Relaxed structures from a DFT study of a C dangling bond (backed by three C, a C on a Si site of the top layer) near the interface of SiO2 on the polar faces of 4H-SiC (model 4)

They can include metastable forms and reference structures, such as a clean host or a free molecule. Learned potentials proposed many of the starting structures, and made any amorphous part.

A periodic cell (C92H7O62Si118, charge +1), relaxed in HSE06:
279
Lattice="11.0972 0 0 -0.4268 11.089 0 -0.2095 -0.4619 25.8273" pbc="T T T"
C 10.215 9.213 0.567
C 1.644 0.394 0.733
C 9.737 1.125 0.736
C 6.71 1.92 0.705
C 0.76 3.331 0.73
C 8.883 4.125 0.662
C 7.175 9.963 0.678
C 5.922 4.715 0.823
C 2.945 5.536 0.799
C -0.041 6.283 0.781
C 8.047 7.032 0.81
C 5.07 7.737 0.847
C 2.185 8.565 0.779
C 4.18 10.666 0.765
C 3.769 2.575 0.851
Si 6.317 0.152 1.266
Si 8.45 2.375 1.309
Si 1.682 6.793 1.322
Si 9.77 7.522 1.325
Si 0.804 9.746 1.324
Si 8.919 10.458 1.262
Si 3.349 0.842 1.392
Si 0.35 1.609 1.359
Si 2.478 3.819 1.37
Si 10.593 4.572 1.354
Si 7.627 5.305 1.39
Si 4.646 6.006 1.377
Si 6.771 8.242 1.394
Si 5.445 3.058 1.533
Si 3.842 8.972 1.534
C 6.353 0.129 3.207
C 0.365 1.6 3.249
C 8.473 2.352 3.224
C 10.604 4.56 3.25
C 1.664 6.793 3.236
C 9.767 7.526 3.233
C 0.796 9.726 3.229
C 8.913 10.462 3.192
C 3.356 0.847 3.282
C 2.491 3.814 3.271
C 7.627 5.295 3.28
C 4.659 6.018 3.28
C 6.779 8.259 3.28
C 5.479 3.061 3.368
C 3.811 8.987 3.368
Si 9.751 1.105 3.844
Si 1.643 0.363 3.872
Si 6.784 1.834 3.89
Si 3.76 2.575 3.917
Si 0.783 3.327 3.874
Si 8.906 4.063 3.88
Si 5.929 4.8 3.918
Si 2.934 5.544 3.87
Si -0.051 6.293 3.854
Si 8.064 7.027 3.88
Si 5.089 7.743 3.922
Si 2.077 8.501 3.892
Si 10.185 9.241 3.856
Si 7.205 9.988 3.853
Si 4.232 10.728 3.9
C 1.647 0.365 5.764
C 9.754 1.104 5.751
C 6.784 1.838 5.783
C 3.778 2.579 5.794
C 0.787 3.323 5.763
C 8.909 4.057 5.772
C 5.93 4.801 5.796
C 2.932 5.545 5.761
C -0.056 6.285 5.752
C 8.058 7.021 5.772
C 5.078 7.755 5.799
C 2.074 8.504 5.777
C 10.185 9.245 5.753
C 7.203 9.987 5.757
C 4.226 10.725 5.785
Si 8.058 0.611 6.405
Si 5.075 1.352 6.409
Si 2.065 2.095 6.39
Si 10.184 2.825 6.397
Si 7.209 3.564 6.41
Si 4.213 4.312 6.386
Si 1.221 5.049 6.374
Si 9.337 5.785 6.387
Si 6.352 6.525 6.412
Si 3.36 7.268 6.393
Si 0.365 8.01 6.388
Si 8.479 8.751 6.386
Si 5.503 9.489 6.407
Si 2.51 10.23 6.391
Si 10.608 10.968 6.384
C -0.059 -0.114 8.284
C 8.055 0.612 8.309
C 5.078 1.347 8.307
C 2.071 2.104 8.28
C 10.186 2.822 8.309
C 7.211 3.565 8.314
C 4.219 4.307 8.27
C 1.224 5.047 8.265
C 9.331 5.782 8.283
C 6.339 6.525 8.301
C 3.36 7.266 8.286
C 0.365 8.011 8.286
C 8.475 8.75 8.284
C 5.501 9.49 8.313
C 2.512 10.232 8.289
Si 1.655 0.382 8.883
Si 9.754 1.097 8.937
Si 6.782 1.844 8.933
Si 3.788 2.584 8.863
Si 0.794 3.337 8.907
Si 8.921 4.063 8.933
Si 5.919 4.794 8.902
Si 2.935 5.53 8.871
Si -0.056 6.273 8.883
Si 8.046 7.018 8.891
Si 5.062 7.765 8.918
Si 2.082 8.501 8.891
Si 10.18 9.253 8.894
Si 7.211 9.98 8.936
Si 4.215 10.712 8.93
C 3.792 2.579 10.739
C 1.661 0.396 10.767
C 9.745 1.093 10.848
C 6.78 1.846 10.848
C 0.795 3.343 10.821
C 8.927 4.065 10.844
C 5.911 4.788 10.8
C 2.941 5.516 10.75
C -0.049 6.27 10.76
C 8.038 7.014 10.763
C 5.058 7.77 10.816
C 2.084 8.496 10.773
C 10.186 9.259 10.777
C 7.211 9.983 10.842
C 4.213 10.709 10.856
Si 9.764 7.513 11.326
Si 3.365 0.884 11.381
Si 0.36 1.607 11.406
Si 5.47 3.063 11.392
Si 2.526 3.792 11.364
Si 7.62 5.29 11.414
Si 4.628 6.037 11.389
Si 1.665 6.752 11.351
Si 6.779 8.253 11.43
Si 0.811 9.751 11.357
Si 6.359 0.116 11.48
Si 8.489 2.349 11.493
Si 10.629 4.589 11.498
Si 3.759 8.975 11.485
Si 8.916 10.445 11.521
C 9.76 7.505 13.143
C 1.712 6.685 13.192
C 0.865 9.812 13.197
C 0.34 1.61 13.26
C 2.693 3.616 13.336
C 7.569 5.264 13.295
C 4.608 6.043 13.257
C 6.788 8.242 13.32
C 6.361 0.115 13.377
C 3.422 1.101 13.382
C 8.456 2.358 13.416
C 5.245 2.993 13.387
C 3.786 2.573 13.495
C 10.67 4.605 13.501
C 3.737 8.988 13.457
C 8.927 10.408 13.548
Si 8.107 7.011 13.822
Si 1.65 0.434 13.863
Si 5.808 4.795 13.887
Si 2.959 5.468 13.874
Si 0.014 6.479 13.934
Si 5.098 7.719 13.931
Si 1.91 8.426 13.926
Si 10.361 9.102 13.937
Si 9.774 1.102 14.006
Si 6.733 1.836 14.016
Si 0.856 3.26 13.964
Si 8.87 4.111 14.027
Si 4.217 10.759 13.976
Si 7.145 9.928 14.071
C 0.395 8.014 15.139
O 8.441 6.97 15.428
O 1.5 0.447 15.502
O 5.648 4.893 15.507
O 2.8 5.396 15.491
O 5.368 7.493 15.537
O 10.062 1.209 15.629
O 6.906 1.93 15.632
O 0.89 3.008 15.597
O 8.611 4.351 15.642
O 4.244 10.681 15.609
O 6.743 9.856 15.686
Si 0.472 1.531 16.181
H 0.399 8.071 16.22
Si 8.454 5.743 16.493
Si 5.599 6.196 16.498
Si 5.434 10.211 16.622
Si 2.88 5.473 17.11
Si 6.709 1.853 17.241
O 7.032 6.012 17.278
O 9.774 5.74 17.403
O 4.283 6.256 17.44
O 1.427 6.078 17.508
O 6.243 0.358 17.566
O 5.506 2.864 17.567
O 0.572 1.447 17.76
O 4.841 9.2 17.756
O 3.187 4.099 17.896
O 8.002 2.03 18.206
Si -0.029 6.205 18.237
O -0.345 7.763 18.554
Si 4.459 3.425 18.657
O 10.499 10.378 19.127
Si 0.235 0.867 19.231
Si 4.567 9.607 19.322
O 3.933 -0.272 19.489
O 3.746 2.272 19.48
O 0.04 5.24 19.55
Si -0.024 8.947 19.61
O 5.388 4.307 19.668
O 10.102 1.764 19.797
Si 8.484 1.963 19.774
O 1.576 8.999 19.751
O 5.957 9.963 20.002
O 1.582 0.938 20.124
Si 3.2 0.969 20.208
O 2.233 6.461 20.228
O 4.013 8.346 20.177
O 7.91 3.371 20.376
Si 2.515 8.011 20.619
O 7.927 0.754 20.71
Si 1.07 5.453 20.764
Si 6.436 3.892 20.851
O 8.256 9.288 20.952
O 10.564 8.481 21.072
Si 7.052 10.337 21.088
O 1.788 4.155 21.414
O 5.8 2.607 21.589
O 8.567 6.76 21.737
O 3.641 1.102 21.771
Si 9.152 8.265 21.805
O 6.548 5.146 21.86
O 0.378 6.181 22.031
O 2.135 8.203 22.196
Si 4.572 2.182 22.524
O 6.533 10.065 22.604
Si 7.481 6.11 22.752
O 3.79 3.535 22.939
Si 2.435 4.372 22.904
Si 1.376 7.022 23.023
O 2.591 5.95 23.303
O 6.627 7.379 23.381
O 9.2 8.569 23.408
Si 6.238 8.945 23.743
O 5.202 1.573 23.895
O 8.218 5.178 23.898
O 4.635 9.035 23.977
O 0.971 1.426 24.137
O 7.657 2.553 24.075
O 10.122 3.278 24.115
O 1.489 3.908 24.101
O -0.013 10.059 24.097
O 2.968 -0.34 24.174
O 0.336 7.469 24.179
Si 10.38 8.68 24.523
Si 8.649 3.743 24.593
Si 1.47 0.007 24.704
Si 0.469 2.849 24.709
Si 6.271 2.288 24.879
Si 3.462 9.627 24.902
O 7.03 9.454 25.066
O 2.451 8.336 25.238
O 5.747 3.842 25.252
H 9.537 0.676 25.464
H 2.767 5.087 25.536
H -0.251 5.809 25.514
H 7.799 6.561 25.547
H 3.628 2.122 25.585
H 4.797 7.285 25.583

A periodic cell (C92H7O62Si118, net moment 1 μB), relaxed in HSE06:
279
Lattice="11.0972 0 0 -0.4268 11.089 0 -0.2095 -0.4619 25.8273" pbc="T T T"
C 10.215 9.211 0.566
C 1.644 0.392 0.731
C 9.737 1.123 0.733
C 6.709 1.918 0.702
C 0.76 3.33 0.728
C 8.883 4.123 0.661
C 7.174 9.961 0.679
C 3.769 2.574 0.848
C 5.921 4.714 0.821
C 2.945 5.534 0.796
C -0.042 6.282 0.779
C 8.046 7.03 0.808
C 5.069 7.736 0.844
C 2.184 8.563 0.776
C 4.179 10.664 0.763
Si 6.317 0.15 1.268
Si 8.449 2.373 1.31
Si 1.681 6.791 1.323
Si 9.77 7.52 1.326
Si 0.804 9.745 1.326
Si 8.918 10.457 1.265
Si 3.348 0.84 1.394
Si 0.349 1.608 1.361
Si 2.478 3.817 1.372
Si 10.593 4.571 1.356
Si 7.626 5.304 1.391
Si 4.645 6.004 1.378
Si 6.771 8.239 1.395
Si 5.445 3.056 1.534
Si 3.841 8.97 1.534
C 6.352 0.128 3.204
C 0.364 1.599 3.247
C 8.472 2.35 3.221
C 10.603 4.558 3.248
C 1.664 6.791 3.234
C 9.766 7.525 3.23
C 0.796 9.725 3.227
C 8.912 10.46 3.189
C 3.356 0.846 3.28
C 2.491 3.813 3.268
C 7.626 5.294 3.277
C 4.658 6.016 3.277
C 6.778 8.257 3.277
C 5.479 3.06 3.365
C 3.811 8.986 3.364
Si 9.75 1.103 3.847
Si 1.643 0.362 3.875
Si 6.783 1.832 3.894
Si 3.76 2.573 3.92
Si 0.783 3.325 3.878
Si 8.905 4.061 3.883
Si 5.927 4.798 3.922
Si 2.934 5.542 3.874
Si -0.051 6.292 3.857
Si 8.064 7.025 3.882
Si 5.088 7.742 3.924
Si 2.076 8.499 3.894
Si 10.185 9.239 3.858
Si 7.205 9.986 3.856
Si 4.232 10.727 3.903
C 9.753 1.103 5.746
C -0.056 6.284 5.748
C 10.184 9.243 5.749
C 1.647 0.365 5.762
C 6.783 1.836 5.78
C 3.777 2.577 5.791
C 0.787 3.321 5.761
C 8.907 4.055 5.768
C 5.928 4.799 5.793
C 2.932 5.543 5.758
C 8.057 7.02 5.769
C 5.077 7.754 5.794
C 2.073 8.502 5.773
C 7.203 9.985 5.753
C 4.226 10.724 5.783
Si 8.058 0.609 6.408
Si 5.073 1.351 6.417
Si 2.067 2.094 6.398
Si 10.183 2.823 6.4
Si 7.208 3.563 6.414
Si 4.212 4.308 6.394
Si 1.221 5.047 6.379
Si 9.336 5.783 6.389
Si 6.351 6.523 6.414
Si 3.36 7.266 6.396
Si 0.364 8.009 6.39
Si 8.478 8.75 6.388
Si 5.503 9.487 6.41
Si 2.51 10.229 6.396
Si 10.607 10.967 6.386
C -0.059 -0.115 8.278
C 8.056 0.61 8.304
C 5.075 1.347 8.308
C 2.072 2.103 8.28
C 10.184 2.821 8.303
C 7.21 3.563 8.31
C 4.218 4.302 8.271
C 1.223 5.045 8.262
C 9.33 5.78 8.28
C 6.338 6.523 8.295
C 3.36 7.265 8.28
C 0.364 8.01 8.282
C 8.475 8.749 8.281
C 5.501 9.487 8.308
C 2.512 10.23 8.285
Si 1.655 0.381 8.89
Si 9.754 1.096 8.94
Si 6.78 1.841 8.941
Si 3.787 2.582 8.893
Si 0.793 3.334 8.915
Si 8.918 4.06 8.935
Si 5.917 4.792 8.909
Si 2.936 5.528 8.878
Si -0.056 6.27 8.885
Si 8.044 7.016 8.892
Si 5.061 7.763 8.92
Si 2.083 8.501 8.893
Si 10.18 9.253 8.895
Si 7.209 9.98 8.939
Si 4.216 10.711 8.938
C 2.94 5.515 10.742
C 1.66 0.394 10.758
C 9.747 1.092 10.847
C 6.782 1.842 10.838
C 3.792 2.576 10.761
C 0.791 3.341 10.81
C 8.924 4.064 10.839
C 5.911 4.787 10.791
C -0.05 6.269 10.756
C 8.037 7.014 10.759
C 5.057 7.766 10.813
C 2.083 8.496 10.769
C 10.185 9.258 10.772
C 7.21 9.982 10.84
C 4.215 10.704 10.844
Si 1.668 6.749 11.348
Si 9.763 7.513 11.322
Si 3.365 0.877 11.423
Si 0.367 1.607 11.409
Si 5.474 3.061 11.434
Si 2.522 3.791 11.403
Si 7.613 5.288 11.413
Si 4.626 6.028 11.391
Si 6.776 8.253 11.429
Si 0.811 9.757 11.354
Si 6.353 0.12 11.481
Si 8.485 2.346 11.491
Si 10.629 4.584 11.495
Si 3.761 8.977 11.482
Si 8.915 10.446 11.519
C 9.757 7.509 13.137
C 1.709 6.688 13.187
C 0.858 9.809 13.194
C 0.351 1.613 13.265
C 2.663 3.644 13.324
C 7.571 5.27 13.293
C 4.606 6.031 13.26
C 6.783 8.244 13.318
C 6.351 0.122 13.38
C 3.412 1.062 13.361
C 8.461 2.359 13.412
C 5.285 3.003 13.371
C 10.664 4.608 13.495
C 3.736 8.981 13.452
C 8.925 10.412 13.542
C 3.784 2.573 13.599
Si 8.105 7.013 13.813
Si 1.673 0.431 13.867
Si 5.812 4.772 13.89
Si 2.945 5.453 13.872
Si 0.011 6.48 13.923
Si 5.091 7.71 13.924
Si 1.907 8.425 13.915
Si 10.359 9.105 13.929
Si 9.78 1.108 13.997
Si 6.725 1.859 14.011
Si 0.872 3.278 13.963
Si 8.872 4.114 14.016
Si 4.192 10.764 13.973
Si 7.138 9.937 14.063
C 0.391 8.014 15.133
O 8.442 6.978 15.422
O 1.489 0.442 15.51
O 5.658 4.903 15.515
O 2.811 5.439 15.5
O 5.364 7.502 15.538
O 10.053 1.208 15.627
O 6.927 1.917 15.637
O 0.875 3.016 15.603
O 8.615 4.356 15.638
O 4.243 10.661 15.611
O 6.753 9.857 15.687
Si 0.465 1.536 16.168
H 0.397 8.071 16.214
Si 8.458 5.749 16.481
Si 5.607 6.206 16.494
Si 5.438 10.205 16.612
Si 2.895 5.49 17.108
Si 6.715 1.841 17.233
O 7.043 6.027 17.279
O 9.779 5.749 17.397
O 1.441 6.092 17.527
O 4.301 6.262 17.457
O 6.239 0.351 17.57
O 5.52 2.861 17.577
O 0.559 1.453 17.756
O 4.852 9.195 17.76
O 3.194 4.11 17.896
O 8.003 2.015 18.214
Si -0.024 6.211 18.228
Si 4.466 3.431 18.647
O -0.346 7.767 18.561
O 10.499 10.383 19.134
Si 0.235 0.874 19.222
Si 4.57 9.614 19.314
O 3.933 -0.267 19.482
O 3.751 2.283 19.482
O 0.041 5.249 19.548
Si -0.024 8.952 19.611
O 5.391 4.311 19.67
O 10.105 1.765 19.807
Si 8.486 1.96 19.774
O 1.576 9.004 19.757
O 5.952 9.975 20.011
O 1.584 0.945 20.116
Si 3.202 0.976 20.198
O 2.241 6.465 20.237
O 4.015 8.358 20.182
O 7.913 3.369 20.379
Si 2.519 8.018 20.621
O 7.935 0.756 20.724
Si 6.438 3.892 20.846
Si 1.071 5.459 20.759
O 8.25 9.284 20.954
O 10.564 8.489 21.077
Si 7.052 10.34 21.091
O 1.784 4.158 21.411
O 5.802 2.61 21.59
O 8.572 6.759 21.74
O 3.641 1.104 21.764
Si 9.152 8.266 21.806
O 6.551 5.145 21.859
O 0.379 6.184 22.029
O 2.137 8.207 22.199
Si 4.571 2.183 22.518
O 6.536 10.066 22.609
Si 7.483 6.108 22.751
O 3.788 3.537 22.933
Si 2.432 4.372 22.9
Si 1.376 7.024 23.021
O 2.589 5.95 23.303
O 6.627 7.378 23.379
O 9.198 8.571 23.41
Si 6.238 8.943 23.743
O 5.199 1.576 23.891
O 8.22 5.176 23.897
O 4.634 9.033 23.975
O 0.969 1.424 24.135
O 7.655 2.553 24.073
O 10.121 3.275 24.114
O 1.487 3.904 24.096
O -0.012 10.057 24.096
O 2.968 -0.341 24.172
O 0.333 7.468 24.177
Si 10.379 8.679 24.524
Si 8.648 3.74 24.594
Si 1.47 0.005 24.704
Si 0.468 2.847 24.709
Si 6.269 2.287 24.878
Si 3.461 9.626 24.902
O 7.029 9.45 25.067
O 5.747 3.842 25.248
O 2.448 8.336 25.234
H 9.537 0.675 25.462
H 2.767 5.08 25.533
H -0.251 5.808 25.512
H 7.799 6.56 25.545
H 3.629 2.121 25.583
H 4.799 7.284 25.58

A periodic cell (C92H7O62Si118, charge -1), relaxed in HSE06:
279
Lattice="11.0972 0 0 -0.4268 11.089 0 -0.2095 -0.4619 25.8273" pbc="T T T"
C 10.214 9.21 0.563
C 1.644 0.391 0.728
C 9.736 1.122 0.73
C 6.708 1.916 0.698
C 0.76 3.328 0.724
C 8.882 4.121 0.657
C 7.174 9.959 0.681
C 3.768 2.572 0.843
C 5.92 4.712 0.817
C 2.944 5.532 0.791
C -0.042 6.28 0.774
C 8.045 7.029 0.804
C 5.069 7.734 0.84
C 2.184 8.561 0.773
C 4.179 10.662 0.759
Si 6.316 0.148 1.27
Si 8.448 2.371 1.31
Si 1.681 6.789 1.323
Si 9.769 7.518 1.325
Si 0.804 9.743 1.326
Si 8.917 10.456 1.267
Si 3.348 0.839 1.393
Si 0.348 1.606 1.36
Si 2.477 3.815 1.371
Si 10.592 4.569 1.355
Si 7.625 5.303 1.39
Si 4.644 6.002 1.377
Si 6.77 8.237 1.397
Si 5.444 3.055 1.532
Si 3.841 8.968 1.533
C 6.351 0.127 3.201
C 0.364 1.597 3.242
C 8.47 2.349 3.218
C 10.603 4.557 3.244
C 1.663 6.79 3.23
C 9.766 7.523 3.225
C 0.795 9.724 3.223
C 8.912 10.459 3.186
C 3.355 0.844 3.275
C 2.49 3.811 3.264
C 7.625 5.292 3.272
C 4.657 6.015 3.273
C 6.777 8.255 3.274
C 5.478 3.058 3.36
C 3.81 8.985 3.361
Si 9.75 1.103 3.848
Si 1.642 0.361 3.877
Si 6.781 1.831 3.896
Si 3.759 2.572 3.92
Si 0.783 3.324 3.88
Si 8.904 4.06 3.883
Si 5.926 4.796 3.923
Si 2.933 5.541 3.876
Si -0.052 6.29 3.858
Si 8.063 7.023 3.883
Si 5.087 7.74 3.924
Si 2.076 8.498 3.895
Si 10.184 9.238 3.859
Si 7.204 9.985 3.857
Si 4.231 10.726 3.906
C 9.752 1.102 5.74
C -0.057 6.282 5.744
C 10.183 9.241 5.744
C 7.202 9.984 5.748
C 1.646 0.364 5.757
C 6.781 1.835 5.777
C 3.776 2.576 5.785
C 0.786 3.319 5.757
C 8.906 4.054 5.763
C 5.927 4.798 5.789
C 2.931 5.541 5.755
C 8.057 7.019 5.763
C 5.076 7.752 5.788
C 2.072 8.502 5.768
C 4.225 10.723 5.779
Si 8.057 0.608 6.41
Si 5.071 1.352 6.422
Si 2.067 2.094 6.402
Si 10.181 2.822 6.402
Si 7.206 3.561 6.418
Si 4.211 4.305 6.398
Si 1.221 5.045 6.382
Si 9.335 5.781 6.391
Si 6.35 6.523 6.415
Si 3.359 7.266 6.397
Si 0.364 8.008 6.391
Si 8.477 8.749 6.389
Si 5.502 9.486 6.412
Si 2.509 10.228 6.399
Si 10.606 10.966 6.387
C -0.061 -0.117 8.27
C 8.056 0.608 8.298
C 5.072 1.348 8.306
C 2.074 2.103 8.278
C 10.182 2.82 8.296
C 7.207 3.562 8.306
C 4.216 4.299 8.268
C 1.223 5.043 8.259
C 9.329 5.779 8.276
C 6.338 6.523 8.287
C 3.359 7.266 8.274
C 0.364 8.009 8.278
C 8.474 8.748 8.277
C 5.501 9.486 8.301
C 2.511 10.231 8.281
Si 1.653 0.384 8.894
Si 9.754 1.095 8.943
Si 6.776 1.838 8.947
Si 3.786 2.582 8.913
Si 0.792 3.329 8.921
Si 8.915 4.057 8.937
Si 5.913 4.793 8.914
Si 2.939 5.526 8.882
Si -0.055 6.268 8.887
Si 8.042 7.015 8.893
Si 5.061 7.761 8.922
Si 2.083 8.501 8.895
Si 10.18 9.253 8.895
Si 7.207 9.98 8.941
Si 4.218 10.713 8.944
C 2.944 5.515 10.736
C 1.656 0.396 10.751
C 9.746 1.091 10.845
C 6.779 1.837 10.831
C 3.791 2.575 10.776
C 0.788 3.336 10.804
C 8.921 4.063 10.835
C 5.908 4.79 10.783
C -0.049 6.267 10.752
C 8.036 7.012 10.756
C 5.056 7.766 10.811
C 2.083 8.497 10.765
C 10.186 9.258 10.767
C 7.211 9.98 10.839
C 4.219 10.705 10.836
Si 1.673 6.745 11.347
Si 9.763 7.512 11.318
Si 3.364 0.874 11.45
Si 0.369 1.607 11.411
Si 2.52 3.791 11.43
Si 7.607 5.283 11.413
Si 4.626 6.025 11.391
Si 6.774 8.252 11.427
Si 0.813 9.763 11.353
Si 6.35 0.121 11.48
Si 8.477 2.344 11.491
Si 5.475 3.061 11.462
Si 10.631 4.578 11.495
Si 3.762 8.982 11.482
Si 8.915 10.446 11.517
C 9.756 7.511 13.132
C 1.71 6.688 13.183
C 0.856 9.809 13.19
C 0.359 1.614 13.269
C 2.668 3.639 13.344
C 7.571 5.271 13.292
C 4.606 6.023 13.262
C 6.78 8.245 13.317
C 6.345 0.126 13.383
C 3.413 1.064 13.376
C 8.461 2.359 13.41
C 5.282 3.001 13.386
C 3.736 8.979 13.448
C 10.662 4.608 13.49
C 8.924 10.413 13.537
C 3.785 2.571 13.698
Si 8.103 7.012 13.805
Si 1.694 0.431 13.873
Si 5.811 4.752 13.894
Si 2.939 5.436 13.87
Si 0.012 6.477 13.913
Si 5.085 7.705 13.919
Si 1.908 8.424 13.906
Si 10.36 9.107 13.922
Si 9.784 1.111 13.991
Si 6.714 1.875 14.011
Si 0.889 3.288 13.966
Si 8.872 4.114 14.008
Si 4.173 10.772 13.975
Si 7.134 9.943 14.056
C 0.389 8.011 15.127
O 8.443 6.985 15.417
O 1.475 0.437 15.519
O 5.669 4.914 15.524
O 2.823 5.478 15.506
O 5.361 7.513 15.54
O 10.043 1.204 15.627
O 6.944 1.903 15.644
O 0.853 3.024 15.611
O 8.621 4.361 15.637
O 4.246 10.639 15.617
O 6.767 9.858 15.69
Si 0.456 1.538 16.159
H 0.399 8.069 16.207
Si 8.46 5.755 16.471
Si 5.614 6.216 16.492
Si 5.446 10.199 16.605
Si 2.91 5.502 17.105
Si 6.72 1.83 17.23
O 7.052 6.042 17.283
O 9.783 5.758 17.395
O 1.455 6.102 17.542
O 4.317 6.268 17.473
O 6.237 0.343 17.576
O 5.541 2.861 17.594
O 0.544 1.458 17.754
O 4.869 9.189 17.767
O 3.2 4.12 17.9
O 8.007 1.997 18.223
Si -0.019 6.217 18.218
Si 4.472 3.437 18.64
O -0.344 7.772 18.567
O 10.497 10.388 19.143
Si 0.234 0.881 19.216
Si 4.574 9.623 19.308
O 3.93 -0.263 19.472
O 3.756 2.293 19.485
O 0.043 5.258 19.546
Si -0.023 8.957 19.612
O 5.389 4.318 19.676
O 10.109 1.769 19.821
Si 8.49 1.958 19.777
O 1.575 9.011 19.766
O 5.944 9.995 20.026
O 1.586 0.951 20.11
Si 3.203 0.982 20.187
O 2.25 6.472 20.245
O 4.018 8.372 20.188
O 7.913 3.368 20.382
Si 2.523 8.026 20.623
O 7.947 0.757 20.742
Si 6.437 3.893 20.843
Si 1.075 5.466 20.752
O 8.24 9.275 20.954
O 10.563 8.496 21.081
Si 7.053 10.345 21.097
O 1.784 4.163 21.406
O 5.802 2.614 21.594
O 8.577 6.757 21.743
O 3.642 1.102 21.758
Si 9.151 8.267 21.805
O 6.553 5.145 21.86
O 0.382 6.188 22.026
O 2.141 8.211 22.204
Si 4.568 2.182 22.515
O 6.542 10.068 22.617
Si 7.486 6.106 22.752
O 3.779 3.531 22.936
Si 2.427 4.373 22.896
Si 1.377 7.027 23.02
O 2.589 5.95 23.302
O 6.629 7.376 23.378
O 9.196 8.573 23.41
Si 6.239 8.941 23.745
O 5.196 1.574 23.888
O 8.224 5.172 23.896
O 4.635 9.03 23.972
O 0.978 1.425 24.131
O 7.651 2.551 24.07
O 10.117 3.262 24.11
O 1.474 3.909 24.087
O -0.015 10.06 24.093
O 2.967 -0.346 24.167
O 0.331 7.471 24.173
Si 10.378 8.681 24.524
Si 8.647 3.735 24.594
Si 1.471 0.004 24.703
Si 0.466 2.844 24.707
Si 6.265 2.285 24.876
Si 3.462 9.623 24.9
O 7.029 9.446 25.068
O 5.745 3.841 25.243
O 2.448 8.333 25.23
H 9.536 0.673 25.459
H 2.766 5.08 25.529
H -0.252 5.806 25.508
H 7.797 6.561 25.541
H 3.627 2.119 25.578
H 4.799 7.282 25.576
